Relaxed point defects in Ba5V3O12Cl (P63/m)

Each is one defect in a periodic cell, named by the atoms that it adds and removes. Nearby atoms may have rearranged, and its site needn't be the most stable one. Unless it was free, the lattice is the bulk crystal's, which may come from another functional.

One O vacancy (Ba20Cl4O47V12), relaxed in r2SCAN+U:
83
Lattice="-10.5855 0 0 5.2928 -9.1673 0 0 0 15.5075" pbc="T T T"
O 2.114 -8.312 0.527
O 0.932 -3.294 0.523
O -1.473 -4.947 1.714
O -0.3 -8.063 1.812
O -4.5 -4.82 1.834
V 1.219 -8.871 1.868
Ba -6.473 -6.852 1.9
O 1.91 -5.453 1.899
V 1.828 -3.737 1.904
O -7.214 -2.984 1.924
Ba -1.369 -2.335 1.881
O -4.233 -1.418 1.88
Ba -7.861 -0.179 1.974
V -3.004 -5.653 2.096
O -2.908 -6.947 3.215
O 2.02 -8.296 3.257
O 0.88 -3.3 3.252
Ba 0.028 -6.157 3.805
Ba -5.235 -3.108 3.819
Cl 0.007 -0.07 3.843
O -6.118 -5.957 4.42
O -2.375 -2.416 4.399
O -7.301 -0.932 4.437
Ba -3.84 -6.935 5.74
Ba 2.658 -9.106 5.757
O -0.975 -7.813 5.769
O 1.976 -6.186 5.762
V -7.039 -5.48 5.771
O -0.892 -4.434 5.752
O -3.759 -4.333 5.8
O -7.085 -3.761 5.759
V -2.294 -3.433 5.764
Ba 1.286 -2.396 5.776
O -4.921 -1.171 5.781
V -6.434 -0.359 5.789
O -6.134 -5.927 7.144
O -2.328 -2.403 7.121
O -7.278 -0.916 7.16
Ba 0.039 -6.136 7.686
Ba -5.265 -3.089 7.72
Cl -10.543 -0.02 7.709
O 2.066 -8.301 8.273
O -2.874 -6.808 8.282
O 0.907 -3.282 8.289
V 1.219 -8.868 9.639
O -0.298 -8.056 9.65
Ba -6.517 -6.832 9.631
V -2.923 -5.783 9.639
O -1.458 -4.885 9.635
Ba -1.374 -2.282 9.633
O -4.236 -1.415 9.635
Ba -7.885 -0.11 9.65
O 1.857 -5.46 9.66
O -4.316 -4.775 9.65
V 1.811 -3.741 9.659
O -7.207 -3.027 9.67
O 2.08 -8.315 11.001
O -2.86 -6.799 11.012
O 0.891 -3.274 11.015
Ba 0.016 -6.139 11.59
Ba -5.242 -3.042 11.58
Cl -10.546 -0.003 11.588
O -6.076 -5.891 12.119
O -2.36 -2.396 12.146
O -7.313 -0.857 12.197
O 2.004 -6.198 13.446
Ba 2.696 -9.089 13.523
Ba -3.861 -6.88 13.469
V -7.022 -5.467 13.475
O -0.877 -4.4 13.509
O -3.747 -4.304 13.539
O -7.085 -3.749 13.514
V -2.279 -3.402 13.518
Ba 1.298 -2.36 13.523
O -4.926 -1.08 13.529
O -1.078 -7.744 13.609
V -6.459 -0.303 13.565
O -6.133 -5.969 14.831
O -2.311 -2.356 14.861
O -7.281 -0.921 14.921
Ba 0.152 -6.092 15.435
Cl -5.16 -9.142 15.471
Ba -5.273 -3.066 15.474
